Relaxed structures from a DFT study of these cases:
- tetrakis(dimethylamido)zirconium adsorbed on a full inhibitor layer of aniline (bound by aniline → C6H6N* + ½ H2; 4.5 per nm²) on bare TiN(100)
- the reaction Zr(NMe2)4 → C8H23N4Zr* + H* (by C-H scission, on the surface's metal atoms; Zr(NMe2)4 = tetrakis(dimethylamido)zirconium) at a full inhibitor layer of aniline (bound by aniline → C6H6N* + ½ H2; 4.5 per nm²) on bare TiN(100)
- the reaction [C6H6N]* + Zr(NMe2)4 → NMe2* + [C6H6N]Zr(NMe2)3 (Zr(NMe2)4 = tetrakis(dimethylamido)zirconium) at a full inhibitor layer of aniline (bound by aniline → C6H6N* + ½ H2; 4.5 per nm²) on bare TiN(100)
- tetrakis(dimethylamido)zirconium adsorbed on a full inhibitor layer of aniline (bound by aniline → C6H6N* + ½ H2; 4.5 per nm²), less one molecule per cell, on bare TiN(100)
- the reaction [C6H6N]* + Zr(NMe2)4 → NMe2* + [C6H6N]Zr(NMe2)3* (Zr(NMe2)4 = tetrakis(dimethylamido)zirconium) at a full inhibitor layer of aniline (bound by aniline → C6H6N* + ½ H2; 4.5 per nm²), less one molecule per cell, on bare TiN(100)

They can include metastable forms and reference structures, such as a clean host or a free molecule. Learned potentials proposed many of the starting structures, and made any amorphous part.

A slab (C56H72N92Ti80Zr), relaxed in r2SCAN+rVV10 with the first 80 atoms held:
301
Lattice="13.3585 0 0 0 13.3585 0 0 0 32.5" pbc="T T F"
N 0 0 6
N 6.679 0 6
Ti 4.676 0.668 6
Ti 11.355 0.668 6
N 2.672 1.336 6
N 9.351 1.336 6
Ti 0.668 2.004 6
Ti 7.347 2.004 6
N 5.343 2.672 6
N 12.023 2.672 6
Ti 3.34 3.34 6
Ti 10.019 3.34 6
N 1.336 4.008 6
N 8.015 4.008 6
Ti 6.011 4.676 6
Ti 12.691 4.676 6
N 4.008 5.343 6
N 10.687 5.343 6
Ti 2.004 6.011 6
Ti 8.683 6.011 6
N 0 6.679 6
N 6.679 6.679 6
Ti 4.676 7.347 6
Ti 11.355 7.347 6
N 2.672 8.015 6
N 9.351 8.015 6
Ti 0.668 8.683 6
Ti 7.347 8.683 6
N 5.343 9.351 6
N 12.023 9.351 6
Ti 3.34 10.019 6
Ti 10.019 10.019 6
N 1.336 10.687 6
N 8.015 10.687 6
Ti 6.011 11.355 6
Ti 12.691 11.355 6
N 4.008 12.023 6
N 10.687 12.023 6
Ti 2.004 12.691 6
Ti 8.683 12.691 6
Ti 0 0 8.112
Ti 6.679 0 8.112
N 4.676 0.668 8.112
N 11.355 0.668 8.112
Ti 2.672 1.336 8.112
Ti 9.351 1.336 8.112
N 0.668 2.004 8.112
N 7.347 2.004 8.112
Ti 5.343 2.672 8.112
Ti 12.023 2.672 8.112
N 3.34 3.34 8.112
N 10.019 3.34 8.112
Ti 1.336 4.008 8.112
Ti 8.015 4.008 8.112
N 6.011 4.676 8.112
N 12.691 4.676 8.112
Ti 4.008 5.343 8.112
Ti 10.687 5.343 8.112
N 2.004 6.011 8.112
N 8.683 6.011 8.112
Ti 0 6.679 8.112
Ti 6.679 6.679 8.112
N 4.676 7.347 8.112
N 11.355 7.347 8.112
Ti 2.672 8.015 8.112
Ti 9.351 8.015 8.112
N 0.668 8.683 8.112
N 7.347 8.683 8.112
Ti 5.343 9.351 8.112
Ti 12.023 9.351 8.112
N 3.34 10.019 8.112
N 10.019 10.019 8.112
Ti 1.336 10.687 8.112
Ti 8.015 10.687 8.112
N 6.011 11.355 8.112
N 12.691 11.355 8.112
Ti 4.008 12.023 8.112
Ti 10.687 12.023 8.112
N 2.004 12.691 8.112
N 8.683 12.691 8.112
Ti 4.706 0.648 10.219
Ti 11.381 0.651 10.217
N 2.68 1.324 10.236
N 9.358 1.329 10.237
Ti 0.672 2.004 10.22
Ti 7.35 2.003 10.217
N 5.338 2.677 10.237
N 12.017 2.678 10.24
Ti 3.312 3.351 10.217
Ti 9.992 3.356 10.227
Ti 6.051 4.685 10.223
Ti 12.734 4.684 10.23
N 10.687 5.344 10.24
N 4.008 5.351 10.242
Ti 1.96 6.01 10.224
Ti 8.642 6.008 10.224
Ti 11.389 7.329 10.228
Ti 4.709 7.361 10.227
N 2.678 8.011 10.248
N 9.354 8.009 10.24
Ti 0.672 8.698 10.248
Ti 7.328 8.69 10.233
N 5.338 9.356 10.239
N 12.018 9.357 10.245
Ti 3.339 10.028 10.234
Ti 9.993 10.031 10.223
Ti 6.043 11.333 10.235
Ti 12.728 11.363 10.229
N 4.008 12.022 10.243
N 10.685 12.023 10.248
Ti 1.961 12.672 10.226
Ti 8.64 12.684 10.219
N -0.001 0.005 10.26
N 1.341 4.004 10.252
N 8.017 4.004 10.251
N 0.002 6.689 10.265
N 6.677 6.686 10.264
N 1.339 10.68 10.265
N 8.018 10.679 10.255
N 6.676 13.355 10.252
Ti 2.677 1.339 12.219
Ti 9.346 1.338 12.225
Ti 5.351 2.667 12.221
Ti 12.03 2.671 12.224
Ti 4.004 5.341 12.219
Ti 10.676 5.35 12.233
Ti 2.674 8.031 12.231
Ti 9.353 8.016 12.219
Ti 12.027 9.345 12.231
Ti 4.006 12.022 12.234
Ti 10.683 12.033 12.238
N 4.656 0.668 12.333
N 11.323 0.669 12.323
N 0.684 2.01 12.289
N 7.349 1.986 12.292
N 3.361 3.335 12.333
N 5.989 4.68 12.338
N 12.688 4.665 12.337
N 2.022 6.018 12.334
N 8.699 6.015 12.333
N 4.656 7.336 12.346
N 7.359 8.679 12.325
N 3.34 10.019 12.318
N 10.038 10.013 12.334
N 6.014 11.359 12.326
N 12.673 11.362 12.348
N 2.022 12.696 12.332
N 8.697 12.7 12.317
N 10.03 3.338 12.352
N 11.339 7.349 12.352
N 0.675 8.699 12.383
Ti 5.342 9.328 12.427
Ti 6.66 0.001 12.486
Ti 13.335 0.024 12.509
Ti 1.379 3.984 12.514
Ti 8.03 3.991 12.481
Ti 13.333 6.647 12.491
Ti 6.651 6.667 12.482
Ti 8.049 10.674 12.51
Ti 1.323 10.685 12.58
H 5.163 9.301 14.174
H 4.881 11.485 14.342
N 13.301 0.453 14.445
N 7.815 3.869 14.436
H 11.212 4.919 14.413
N 6.642 0.143 14.476
H 3.223 1.946 14.469
H 9.691 1.931 14.462
N 1.416 3.953 14.491
N 13.335 6.629 14.516
N 6.787 6.8 14.518
H 9.887 8.677 14.466
N 8.11 10.71 14.48
N 1.408 10.953 14.545
H 1.932 11.826 14.595
H 0.508 1.27 14.656
H 7.184 4.603 14.739
H 7.654 7.3 14.715
H 11.736 11.652 14.703
H 7.322 0.817 14.823
H 0.845 4.74 14.793
H 7.566 11.515 14.784
H 4.4 5.595 14.875
H 0.736 7.199 14.879
H 13.056 8.999 15.312
C 4.998 11.937 15.32
C 9.128 2.061 15.387
C 2.787 2.178 15.439
C 11.49 5.279 15.4
C 9.485 8.946 15.441
C 8.146 3.063 15.481
C 5.952 12.951 15.518
C 12.626 0.057 15.571
C 1.881 3.249 15.566
C 12.611 6.118 15.563
C 8.574 10.019 15.553
C 11.812 12.272 15.595
C 6.252 6.391 15.686
C 4.997 5.731 15.774
C 0.985 10.656 15.816
H 3.353 8.368 15.875
C 0.118 9.593 16.118
H 5.456 8.996 16.224
H 3.627 10.576 16.173
H 9.912 4.182 16.315
H 3.898 0.64 16.397
H 10.285 0.598 16.387
H 10.704 7.507 16.429
C 4.349 11.35 16.386
C 9.541 1.362 16.508
C 3.211 1.458 16.543
C 10.767 4.814 16.486
C 9.997 8.313 16.562
C 7.554 3.257 16.748
H 1.987 12.356 16.673
C 12.776 0.776 16.774
H 0.016 1.677 16.765
H 6.74 3.958 16.826
H 10.683 10.915 16.785
C 11.247 11.834 16.782
C 1.452 3.558 16.878
C 12.99 6.379 16.897
C 6.975 6.538 16.906
H 7.954 7.001 16.868
C 3.089 8.168 16.919
C 8.188 10.386 16.865
C 1.403 11.471 16.892
C 6.209 13.333 16.853
H 6.943 0.742 17.034
H 0.728 4.352 17.009
H 3.575 4.726 17
C 4.523 5.25 16.977
H 2.685 7.159 16.996
H 7.498 11.213 16.986
H 0.519 6.976 17.062
H 2.329 8.879 17.25
C 5.345 8.747 17.283
C 13.103 9.35 17.433
H 12.381 8.577 17.637
C 4.609 11.737 17.697
C 9.034 1.655 17.768
C 2.781 1.78 17.825
C 11.121 5.147 17.788
N 4.255 8.299 17.781
C 9.625 8.708 17.843
C 8.025 2.611 17.873
H 6.205 8.926 17.927
C 5.555 12.735 17.916
C 12.204 0.335 17.951
C 1.898 2.845 17.977
C 12.254 5.928 17.979
C 8.711 9.754 17.976
C 11.441 12.529 17.969
C 6.513 6.006 18.095
C 5.263 5.388 18.164
C 1.071 11.181 18.198
C 0.247 10.096 18.489
H 4.071 11.269 18.513
H 9.4 1.12 18.635
H 10.536 4.78 18.622
H 3.126 1.204 18.675
H 10.048 8.214 18.71
H 7.57 2.829 18.835
H 12.359 0.907 18.86
H 11.01 12.156 18.891
H 5.789 13.059 18.926
H 1.519 3.104 18.961
H 7.151 6.037 18.969
H 12.571 6.193 18.982
H 8.416 10.101 18.962
H 1.421 11.839 18.988
H 4.935 4.882 19.065
H 1.607 5.57 19.099
H 1.743 7.334 19.217
H 13.292 9.889 19.505
H 7.777 7.95 19.748
C 1.788 6.4 19.795
Zr 4.401 7.666 19.921
N 3.054 6.27 20.485
H 0.951 6.439 20.507
H 5.491 10.353 20.486
H 2.988 4.18 20.722
H 4.112 11.433 20.706
C 7.544 7.786 20.799
N 3.646 9.37 20.783
N 6.142 7.506 20.98
C 4.549 10.477 21.031
H 1.879 10.491 21.063
H 8.174 6.956 21.155
C 3.125 5.093 21.318
H 1.7 8.743 21.259
H 7.851 8.685 21.357
C 2.373 9.583 21.434
H 4.097 5.027 21.81
H 2.346 5.1 22.094
H 4.788 10.576 22.101
C 5.795 7.359 22.383
H 4.71 7.243 22.513
H 2.496 9.699 22.523
H 6.268 6.472 22.829
H 6.096 8.237 22.972

A slab (C56H72N92Ti80Zr), relaxed in r2SCAN+rVV10 with the first 80 atoms held:
301
Lattice="13.3585 0 0 0 13.3585 0 0 0 32.5" pbc="T T F"
N 0 0 6
N 6.679 0 6
Ti 4.676 0.668 6
Ti 11.355 0.668 6
N 2.672 1.336 6
N 9.351 1.336 6
Ti 0.668 2.004 6
Ti 7.347 2.004 6
N 5.343 2.672 6
N 12.023 2.672 6
Ti 3.34 3.34 6
Ti 10.019 3.34 6
N 1.336 4.008 6
N 8.015 4.008 6
Ti 6.011 4.676 6
Ti 12.691 4.676 6
N 4.008 5.343 6
N 10.687 5.343 6
Ti 2.004 6.011 6
Ti 8.683 6.011 6
N 0 6.679 6
N 6.679 6.679 6
Ti 4.676 7.347 6
Ti 11.355 7.347 6
N 2.672 8.015 6
N 9.351 8.015 6
Ti 0.668 8.683 6
Ti 7.347 8.683 6
N 5.343 9.351 6
N 12.023 9.351 6
Ti 3.34 10.019 6
Ti 10.019 10.019 6
N 1.336 10.687 6
N 8.015 10.687 6
Ti 6.011 11.355 6
Ti 12.691 11.355 6
N 4.008 12.023 6
N 10.687 12.023 6
Ti 2.004 12.691 6
Ti 8.683 12.691 6
Ti 0 0 8.112
Ti 6.679 0 8.112
N 4.676 0.668 8.112
N 11.355 0.668 8.112
Ti 2.672 1.336 8.112
Ti 9.351 1.336 8.112
N 0.668 2.004 8.112
N 7.347 2.004 8.112
Ti 5.343 2.672 8.112
Ti 12.023 2.672 8.112
N 3.34 3.34 8.112
N 10.019 3.34 8.112
Ti 1.336 4.008 8.112
Ti 8.015 4.008 8.112
N 6.011 4.676 8.112
N 12.691 4.676 8.112
Ti 4.008 5.343 8.112
Ti 10.687 5.343 8.112
N 2.004 6.011 8.112
N 8.683 6.011 8.112
Ti 0 6.679 8.112
Ti 6.679 6.679 8.112
N 4.676 7.347 8.112
N 11.355 7.347 8.112
Ti 2.672 8.015 8.112
Ti 9.351 8.015 8.112
N 0.668 8.683 8.112
N 7.347 8.683 8.112
Ti 5.343 9.351 8.112
Ti 12.023 9.351 8.112
N 3.34 10.019 8.112
N 10.019 10.019 8.112
Ti 1.336 10.687 8.112
Ti 8.015 10.687 8.112
N 6.011 11.355 8.112
N 12.691 11.355 8.112
Ti 4.008 12.023 8.112
Ti 10.687 12.023 8.112
N 2.004 12.691 8.112
N 8.683 12.691 8.112
Ti 4.707 0.65 10.219
Ti 11.383 0.648 10.218
N 2.68 1.325 10.231
N 9.359 1.329 10.236
Ti 0.673 2.004 10.221
Ti 7.352 2.01 10.226
N 5.341 2.677 10.235
N 12.019 2.676 10.24
Ti 3.315 3.349 10.213
Ti 9.996 3.354 10.219
Ti 6.053 4.687 10.224
Ti 12.735 4.687 10.23
N 10.688 5.344 10.244
N 4.009 5.35 10.244
Ti 1.962 6.008 10.221
Ti 8.643 6.006 10.218
Ti 11.382 7.33 10.227
Ti 4.706 7.361 10.22
N 2.676 8.012 10.247
N 9.35 8.01 10.243
Ti 0.664 8.687 10.245
Ti 7.325 8.692 10.238
N 5.338 9.357 10.236
N 12.015 9.355 10.244
Ti 3.342 10.026 10.23
Ti 9.99 10.03 10.225
Ti 6.046 11.339 10.238
Ti 12.722 11.362 10.234
N 4.008 12.022 10.246
N 10.683 12.022 10.248
Ti 1.96 12.679 10.227
Ti 8.638 12.681 10.224
N -0.001 0.003 10.261
N 6.678 0.001 10.26
N 1.341 4.003 10.25
N 8.02 4.005 10.251
N -0.001 6.686 10.263
N 6.676 6.688 10.258
N 1.338 10.679 10.263
N 8.017 10.68 10.263
Ti 2.67 1.336 12.216
Ti 9.352 1.345 12.218
Ti 5.354 2.669 12.216
Ti 12.036 2.666 12.222
Ti 3.999 5.344 12.224
Ti 10.681 5.344 12.233
Ti 2.669 8.028 12.232
Ti 9.341 8.014 12.227
Ti 12.023 9.339 12.231
Ti 4.007 12.021 12.23
Ti 10.684 12.029 12.24
N 4.653 0.669 12.324
N 11.324 0.668 12.321
N 0.682 2.01 12.304
N 7.355 2.013 12.326
N 3.369 3.329 12.317
N 10.044 3.328 12.335
N 6 4.678 12.334
N 12.69 4.667 12.336
N 2.021 6.016 12.326
N 8.696 6.018 12.316
N 4.641 7.338 12.315
N 11.331 7.345 12.348
N 7.354 8.68 12.341
N 3.341 10.021 12.315
N 10.037 10.01 12.335
N 6.01 11.366 12.347
N 2.02 12.7 12.335
N 8.694 12.699 12.328
N 0.667 8.682 12.379
Ti 5.333 9.338 12.421
N 12.674 11.357 12.364
Ti 6.659 -0.001 12.5
Ti 13.329 0.011 12.526
Ti 1.385 3.991 12.503
Ti 8.05 4.005 12.511
Ti 13.333 6.65 12.513
Ti 6.65 6.656 12.5
Ti 1.32 10.682 12.477
Ti 8.052 10.682 12.537
H 5.174 9.307 14.169
H 3.066 1.766 14.392
H 9.744 8.55 14.44
N 6.613 0.238 14.487
N 13.245 0.399 14.468
H 9.245 1.71 14.508
N 1.521 3.997 14.469
N 8.117 4.141 14.47
H 11.646 4.541 14.484
N 13.316 6.669 14.533
N 6.582 6.814 14.478
N 8.153 10.721 14.517
N 1.497 10.88 14.514
H 5.107 4.564 14.626
H 5.174 11.339 14.581
H 2.17 11.638 14.612
H 0.499 1.177 14.698
H 7.801 5.075 14.73
H 7.014 7.704 14.718
H 11.593 11.659 14.716
H 7.161 1.05 14.761
H 1.098 4.863 14.796
H 0.567 7.409 14.871
H 7.696 11.567 14.852
H 12.884 9.137 15.138
C 2.648 2.031 15.362
C 9.279 8.751 15.404
C 8.963 2.109 15.481
C 1.913 3.222 15.52
C 11.875 4.925 15.473
C 5.212 11.905 15.505
C 12.513 0.055 15.573
C 8.394 3.391 15.573
C 5.241 5.089 15.568
C 12.735 6.033 15.608
C 5.98 6.29 15.59
C 8.479 9.905 15.56
C 11.665 12.293 15.598
C 5.979 13.085 15.584
C 0.984 10.629 15.729
C 13.33 9.666 15.974
H 3.555 0.338 16.272
H 10.213 7.045 16.305
C 2.981 1.236 16.445
H 10.804 3.352 16.435
H 9.666 0.368 16.477
C 9.604 7.929 16.474
H 4.028 10.466 16.514
C 9.242 1.352 16.603
C 11.405 4.237 16.582
H 3.769 8.194 16.579
C 4.614 11.37 16.633
H 4.282 3.554 16.699
C 4.792 4.507 16.743
H 2.028 8.573 16.75
H 2.118 12.202 16.67
C 12.639 0.8 16.766
H 13.253 1.693 16.757
C 1.589 3.586 16.846
C 6.175 6.902 16.847
H 10.46 10.988 16.782
C 1.434 11.384 16.849
C 11.063 11.886 16.779
C 6.1 0.343 16.85
H 6.65 1.271 16.934
C 8.139 3.88 16.873
C 13.058 6.408 16.928
H 6.742 7.825 16.882
C 8.054 10.201 16.879
H 1.045 4.506 17.005
H 7.727 4.876 16.982
H 7.46 11.095 17.044
H 0.391 7.223 17.072
C 2.879 8.059 17.198
C 12.857 9.448 17.25
H 2.656 6.989 17.256
H 12.03 8.763 17.394
C 2.621 1.598 17.738
C 9.171 8.241 17.759
C 12.03 0.39 17.935
C 8.979 1.85 17.874
C 1.935 2.796 17.924
C 11.717 4.646 17.874
C 8.406 9.394 17.947
C 4.752 11.979 17.877
C 8.426 3.123 17.993
C 5.027 5.104 17.978
C 12.55 5.746 18.032
C 5.725 6.309 18.013
C 11.25 12.594 17.96
C 5.513 13.145 17.971
H 5.051 9.012 18.132
C 0.964 11.159 18.111
C 0.033 10.128 18.357
H 2.892 0.967 18.575
H 9.413 7.588 18.588
N 3.076 8.559 18.555
H 9.2 1.249 18.747
H 11.335 4.096 18.725
H 12.163 0.985 18.834
H 4.247 11.582 18.75
H 5.624 0.29 18.926
H 1.65 3.116 18.922
H 4.696 4.62 18.889
C 4.242 8.97 18.859
H 8.069 9.664 18.943
H 1.27 11.82 18.915
H 10.778 12.258 18.877
H 8.215 3.538 18.974
H 12.855 6.081 19.016
H 5.954 6.78 18.965
H 12.816 10.168 19.28
H 11.567 8.827 19.77
H 4.442 9.284 19.881
H 2.765 6.276 20.043
H 11.21 7.132 20.06
Zr 1.399 8.861 20.255
C 11.703 8.017 20.484
H 4.354 6.639 20.715
N 13.103 7.741 20.772
H 3.278 11.014 20.89
H 2.222 12.433 20.86
C 3.28 6.605 20.952
H 12.696 5.706 21.199
N 1.255 10.595 21.298
H 13.138 12.103 21.347
N 2.785 7.886 21.411
H 11.161 8.279 21.406
C 2.405 11.473 21.365
H 3.137 5.823 21.713
C 13.165 6.588 21.661
H 0.834 6.341 21.915
H 12.598 10.49 21.861
C 0.076 11.191 21.887
H 2.681 11.694 22.406
H 4.517 8.403 22.514
H 12.619 6.787 22.595
C 3.428 8.292 22.64
H 0.25 11.47 22.936
H 3.021 9.242 22.988
H 3.276 7.547 23.434

A slab (C48H48N88Ti80), relaxed in r2SCAN+rVV10 with the first 80 atoms held:
264
Lattice="13.3585 0 0 0 13.3585 0 0 0 27.5" pbc="T T F"
N 0 0 6
N 6.679 0 6
Ti 4.676 0.668 6
Ti 11.355 0.668 6
N 2.672 1.336 6
N 9.351 1.336 6
Ti 0.668 2.004 6
Ti 7.347 2.004 6
N 5.343 2.672 6
N 12.023 2.672 6
Ti 3.34 3.34 6
Ti 10.019 3.34 6
N 1.336 4.008 6
N 8.015 4.008 6
Ti 6.011 4.676 6
Ti 12.691 4.676 6
N 4.008 5.343 6
N 10.687 5.343 6
Ti 2.004 6.011 6
Ti 8.683 6.011 6
N 0 6.679 6
N 6.679 6.679 6
Ti 4.676 7.347 6
Ti 11.355 7.347 6
N 2.672 8.015 6
N 9.351 8.015 6
Ti 0.668 8.683 6
Ti 7.347 8.683 6
N 5.343 9.351 6
N 12.023 9.351 6
Ti 3.34 10.019 6
Ti 10.019 10.019 6
N 1.336 10.687 6
N 8.015 10.687 6
Ti 6.011 11.355 6
Ti 12.691 11.355 6
N 4.008 12.023 6
N 10.687 12.023 6
Ti 2.004 12.691 6
Ti 8.683 12.691 6
Ti 0 0 8.112
Ti 6.679 0 8.112
N 4.676 0.668 8.112
N 11.355 0.668 8.112
Ti 2.672 1.336 8.112
Ti 9.351 1.336 8.112
N 0.668 2.004 8.112
N 7.347 2.004 8.112
Ti 5.343 2.672 8.112
Ti 12.023 2.672 8.112
N 3.34 3.34 8.112
N 10.019 3.34 8.112
Ti 1.336 4.008 8.112
Ti 8.015 4.008 8.112
N 6.011 4.676 8.112
N 12.691 4.676 8.112
Ti 4.008 5.343 8.112
Ti 10.687 5.343 8.112
N 2.004 6.011 8.112
N 8.683 6.011 8.112
Ti 0 6.679 8.112
Ti 6.679 6.679 8.112
N 4.676 7.347 8.112
N 11.355 7.347 8.112
Ti 2.672 8.015 8.112
Ti 9.351 8.015 8.112
N 0.668 8.683 8.112
N 7.347 8.683 8.112
Ti 5.343 9.351 8.112
Ti 12.023 9.351 8.112
N 3.34 10.019 8.112
N 10.019 10.019 8.112
Ti 1.336 10.687 8.112
Ti 8.015 10.687 8.112
N 6.011 11.355 8.112
N 12.691 11.355 8.112
Ti 4.008 12.023 8.112
Ti 10.687 12.023 8.112
N 2.004 12.691 8.112
N 8.683 12.691 8.112
Ti 11.381 0.65 10.219
Ti 4.699 0.651 10.222
N 2.677 1.326 10.237
N 9.358 1.332 10.242
Ti 0.671 1.998 10.226
Ti 7.348 2.002 10.233
N 5.337 2.675 10.24
N 12.018 2.678 10.244
Ti 3.312 3.355 10.224
Ti 9.993 3.355 10.225
Ti 6.051 4.682 10.223
Ti 12.735 4.687 10.23
N 10.689 5.344 10.247
Ti 1.964 6.004 10.227
Ti 8.649 6.009 10.218
N 6.677 6.687 10.248
Ti 4.694 7.327 10.214
Ti 11.378 7.333 10.236
N 2.676 8.01 10.247
N 9.361 8.009 10.242
Ti 0.666 8.68 10.244
Ti 7.362 8.684 10.221
N 5.34 9.357 10.236
N 12.018 9.356 10.243
Ti 3.307 10.039 10.224
Ti 9.997 10.03 10.223
Ti 6.055 11.372 10.221
Ti 12.732 11.361 10.229
N 4.005 12.023 10.241
N 10.687 12.023 10.246
Ti 1.961 12.68 10.226
Ti 8.643 12.687 10.222
N 6.679 0.009 10.259
N 13.356 0.003 10.26
N 1.339 4 10.257
N 8.018 4.002 10.25
N 4.007 5.342 10.253
N -0.001 6.684 10.266
N 1.334 10.679 10.262
N 8.021 10.684 10.25
Ti 2.66 1.331 12.231
Ti 9.343 1.347 12.228
Ti 5.351 2.664 12.222
Ti 12.031 2.665 12.228
Ti 10.679 5.347 12.236
Ti 2.678 8.027 12.232
Ti 5.357 9.343 12.208
Ti 12.033 9.341 12.231
Ti 4.003 12.02 12.228
Ti 10.682 12.033 12.243
N 4.653 0.666 12.328
N 11.32 0.671 12.318
N 0.672 1.995 12.311
N 3.365 3.328 12.329
N 10.034 3.335 12.349
N 5.998 4.679 12.315
N 12.686 4.669 12.34
Ti 4.008 5.345 12.259
N 2.025 6.009 12.334
N 8.69 6.025 12.316
N 4.648 7.354 12.303
Ti 9.337 8.023 12.259
N 7.35 8.689 12.303
N 3.365 10.012 12.346
N 10.043 10.023 12.315
N 6.013 11.354 12.315
N 12.675 11.353 12.34
N 2.015 12.693 12.347
N 8.693 12.698 12.334
N 7.346 2.008 12.35
N 11.342 7.345 12.356
N 0.675 8.679 12.359
Ti 13.315 0.007 12.546
Ti 1.375 3.978 12.525
Ti 8.035 4.019 12.516
Ti 13.34 6.637 12.544
Ti 6.664 6.678 12.453
Ti 8.047 10.688 12.498
Ti 6.653 13.342 12.517
Ti 1.334 10.686 12.551
H 9.949 8.668 14.257
H 4.909 11.28 14.317
H 3.096 1.737 14.353
N 6.488 6.885 14.422
N 6.561 0.041 14.512
N 13.132 0.263 14.485
N 1.417 3.862 14.479
N 7.997 4.24 14.461
N 0.024 6.632 14.537
N 8.081 10.58 14.473
N 1.383 10.806 14.512
H 11.284 11.641 14.523
H 9.217 1.88 14.582
H 11.594 4.605 14.57
H 12.662 9.107 14.637
H 7.639 5.174 14.687
H 6.908 7.763 14.715
H 0.466 0.935 14.814
H 2.071 11.511 14.769
H 7.158 0.774 14.892
H 5.502 4.473 14.906
H 0.991 4.707 14.852
H 0.68 7.344 14.854
H 7.594 11.354 14.916
C 9.222 8.514 15.055
C 5.396 6.6 15.213
C 2.566 1.875 15.296
C 4.996 11.704 15.312
C 4.954 5.277 15.386
C 8.319 9.56 15.353
C 11.344 12.247 15.427
C 8.832 2.246 15.532
C 1.75 3.006 15.489
C 11.87 4.994 15.547
C 5.875 12.789 15.529
C 12.299 13.275 15.521
C 8.194 3.495 15.583
C 12.812 6.038 15.642
C 12.966 9.537 15.59
C 0.693 10.426 15.636
H 10.1 6.657 15.666
H 5.059 8.642 15.78
C 9.395 7.439 15.92
C 4.718 7.621 15.906
H 3.651 10.271 16.146
H 3.519 0.171 16.151
C 2.892 1.027 16.346
C 3.973 4.988 16.325
C 4.331 11.086 16.363
H 3.736 3.955 16.53
H 9.957 10.991 16.455
C 10.637 11.826 16.545
H 9.559 0.555 16.586
H 10.632 3.588 16.576
C 7.669 9.506 16.606
C 9.073 1.512 16.676
C 11.33 4.406 16.683
H 11.441 8.508 16.672
C 12.287 9.176 16.741
C 12.425 0.56 16.769
C 1.321 3.254 16.813
C 3.689 7.325 16.786
H 13.117 1.385 16.852
C 7.784 3.959 16.853
H 7.274 4.913 16.913
C 13.199 6.43 16.941
H 6.996 10.313 16.878
C 1.038 10.954 16.899
C 6.039 13.209 16.869
H 0.711 4.126 17
C 3.323 5.999 17.02
H 0.593 7.201 17.044
H 1.822 11.7 16.954
H 6.687 0.693 17.074
C 8.712 7.385 17.126
H 3.187 8.13 17.316
C 7.866 8.441 17.467
C 2.46 1.294 17.637
H 2.556 5.755 17.743
C 4.522 11.505 17.673
H 8.864 6.55 17.798
C 10.838 12.42 17.785
C 11.728 0.128 17.88
C 8.694 1.995 17.923
C 1.689 2.433 17.86
C 5.389 12.572 17.91
C 8.039 3.223 17.997
C 11.684 4.85 17.953
C 12.676 9.663 17.982
C 0.373 10.566 18.047
C 12.627 5.867 18.069
H 7.341 8.43 18.416
H 2.735 0.634 18.45
H 4 11.017 18.487
H 10.301 12.058 18.653
H 11.881 0.633 18.828
H 8.897 1.415 18.815
H 11.243 4.393 18.83
H 1.347 2.674 18.861
H 12.138 9.369 18.875
H 5.548 12.927 18.922
H 7.721 3.614 18.958
H 12.936 6.219 19.047
H 0.661 11.002 18.997
